Relaxed surfaces of Y3InN2 (P63/mmc)

Miller indices refer to the conventional cell with roughly a = 3.5 Å, c = 21.0 Å. A slab's termination, or an adsorbate's site, needn't be the most stable one. Unless it was free, the lattice is the bulk crystal's, which may come from another functional.

A (0001) slab (2 In, 4 N and 6 Y atoms), relaxed in r2SCAN with the first 5 atoms held:
12
Lattice="3.5034 0 0 -1.7517 3.034 0 0 0 34.0673" pbc="T T F"
Y 1.752 1.011 13.089
In 0 0 15.719
Y 1.752 1.011 18.348
N 0 2.023 19.614
Y 0 0 21.068
Y 0 2.023 7.643
N 1.752 1.011 8.955
Y 0 0 10.364
N 0 2.023 11.856
N 1.752 1.011 22.505
Y 0 2.023 23.789
In 0 0 26.389

A (10-10) slab (8 In, 16 N and 24 Y atoms), relaxed in r2SCAN:
48
Lattice="3.5034 0 0 0 21.3969 0 0 0 30.4701" pbc="T T F"
In 0 5.349 7.801
Y 1.752 2.739 8.743
Y 1.752 7.959 8.743
N 0 1.648 9.828
N 0 9.05 9.828
In 1.752 5.349 10.506
Y 1.752 0.218 10.857
Y 1.752 10.48 10.857
Y 0 2.946 11.812
Y 0 7.752 11.812
N 0 11.924 11.755
N 0 20.171 11.755
Y 1.752 13.275 12.545
Y 1.752 18.82 12.545
N 1.752 1.567 12.765
N 1.752 9.131 12.765
In 0 16.048 13.517
Y 0 0.088 13.753
Y 0 10.611 13.753
In 0 5.349 14.139
N 1.752 12.146 14.63
N 1.752 19.95 14.63
Y 1.752 2.745 14.895
Y 1.752 7.953 14.895
Y 0 13.444 15.575
Y 0 18.652 15.575
N 0 1.447 15.84
N 0 9.251 15.84
In 1.752 16.048 16.331
Y 1.752 10.786 16.718
Y 1.752 21.309 16.718
In 1.752 5.349 16.953
N 0 12.265 17.705
N 0 19.83 17.705
Y 0 2.577 17.925
Y 0 8.122 17.925
N 1.752 1.226 18.715
N 1.752 9.473 18.715
Y 1.752 13.645 18.658
Y 1.752 18.45 18.658
Y 0 10.917 19.613
Y 0 21.179 19.613
In 0 16.048 19.964
N 1.752 12.347 20.642
N 1.752 19.749 20.642
Y 0 13.438 21.727
Y 0 18.657 21.727
In 1.752 16.048 22.669

A (10-12) slab (8 In, 16 N and 24 Y atoms), relaxed in r2SCAN:
48
Lattice="3.5034 0 0 0 22.2407 0 0 0 29.4326" pbc="T T F"
Y 1.752 7.251 7.819
In 1.752 4.19 8.894
N 0 8.042 8.976
Y 0 1.502 9.257
N 1.752 0.14 9.956
Y 1.752 9.222 10.428
Y 0 20.693 10.541
Y 0 6.369 10.674
N 1.752 19.079 11.025
Y 0 17.563 11.447
N 0 10.286 11.642
In 0 3.47 11.817
In 1.752 14.668 11.783
N 1.752 7.407 11.92
Y 1.752 0.788 12.214
Y 1.752 11.478 12.704
N 0 21.477 12.748
Y 0 8.564 13.274
Y 1.752 19.801 13.311
Y 1.752 5.63 13.665
N 0 18.104 13.765
Y 1.752 16.607 14.335
In 0 13.785 14.389
N 1.752 9.802 14.551
N 0 6.644 14.881
In 1.752 2.661 15.044
Y 0 22.08 15.098
N 1.752 20.583 15.668
Y 0 10.817 15.767
Y 0 18.886 16.122
Y 1.752 7.883 16.159
Y 0 4.968 16.729
N 1.752 17.21 16.685
Y 0 15.658 17.218
N 0 9.039 17.513
In 0 1.778 17.65
In 1.752 12.977 17.616
N 1.752 6.16 17.791
Y 1.752 21.124 17.986
N 0 19.608 18.407
Y 1.752 10.077 18.759
Y 1.752 17.994 18.891
Y 0 7.224 19.005
N 0 16.306 19.476
Y 1.752 14.944 20.176
N 1.752 8.404 20.457
In 0 12.256 20.539
Y 0 9.195 21.614

A (10-11) slab (8 In, 16 N and 24 Y atoms), relaxed in r2SCAN with the first 27 atoms held:
48
Lattice="3.5034 0 0 1.7517 21.6109 0 0 0 30.4513" pbc="T T F"
Y 3.503 7.332 12.024
N 1.752 0.73 12.11
In 1.752 15.463 12.156
N 3.503 11.464 12.61
Y 1.752 20.759 12.907
N 1.752 8.443 13.203
In 3.503 4.444 13.658
N 3.503 19.177 13.704
Y 1.752 12.575 13.789
Y 1.752 1.699 14.29
Y 3.503 9.741 14.409
Y 1.752 17.782 14.528
Y 1.752 6.906 15.028
N 3.503 0.304 15.114
In 3.503 15.037 15.16
N 1.752 11.038 15.614
Y 3.503 20.333 15.911
N 3.503 8.017 16.207
In 1.752 4.018 16.662
N 1.752 18.751 16.708
Y 3.503 12.149 16.793
Y 3.503 1.273 17.294
Y 1.752 9.315 17.413
Y 3.503 17.356 17.532
Y 3.503 6.48 18.032
N 3.503 21.489 18.118
In 1.752 14.611 18.164
In 3.503 5.313 7.882
Y 1.752 2.541 8.329
Y 1.752 7.86 9.077
N 3.503 1.259 9.197
Y 3.503 21.263 10.04
N 3.503 8.843 10.261
In 1.752 4.931 10.561
N 1.752 19.728 10.781
Y 3.503 2.225 11.312
Y 1.752 10.213 11.514
Y 3.503 18.289 11.457
N 3.503 10.587 18.647
Y 1.752 19.941 18.811
N 1.752 7.681 19.137
N 3.503 18.277 19.658
Y 1.752 11.791 19.765
Y 3.503 8.908 20.261
Y 1.752 16.981 20.495
In 3.503 14.26 21.18
N 1.752 10.259 21.593
Y 3.503 11.195 22.64
